Relaxed structures: PdSn3 with Ga on 10 of 24 Sn sites

The cell and atoms relaxed within their starting symmetry. The learned potential PET-MAD chose the sites of any additives.

The crystal (Ga10Pd8Sn14), relaxed in r2SCAN:
32
Lattice="8.8751 0.0036 -0.0119 -0.0379 8.7512 -0.0045 -2.2202 -2.1931 8.545" pbc="T T T"
Ga 2.198 3.711 0.005
Ga 6.634 8.106 -0.013
Sn 2.201 0.979 0.082
Ga 0.865 6.573 0.054
Ga 3.499 6.581 0.068
Pd -0.064 -0.012 1.396
Pd 4.529 -0.009 1.383
Pd -0.088 4.357 1.366
Pd 4.473 4.399 1.357
Ga 6.634 3.879 2.746
Sn 2.231 -0.633 2.834
Ga 6.671 0.447 2.785
Sn 2.193 4.936 2.773
Sn 4.264 2.199 2.918
Sn 5.121 6.562 2.897
Sn 0.14 2.197 3.01
Sn -0.637 6.532 2.993
Sn 7.251 -0.013 5.537
Sn 6.477 4.343 5.517
Sn 1.496 -0.026 5.625
Sn 2.343 4.357 5.615
Sn 4.422 1.458 5.731
Ga -0.056 6.064 5.75
Sn 4.389 7.016 5.717
Ga -0.016 2.617 5.777
Pd 6.716 2.17 7.143
Pd 2.141 2.142 7.15
Pd 6.67 6.54 7.155
Pd 2.094 6.557 7.164
Sn 4.427 3.174 8.438
Ga 3.12 -0.009 8.464
Ga 5.754 -0.011 8.476
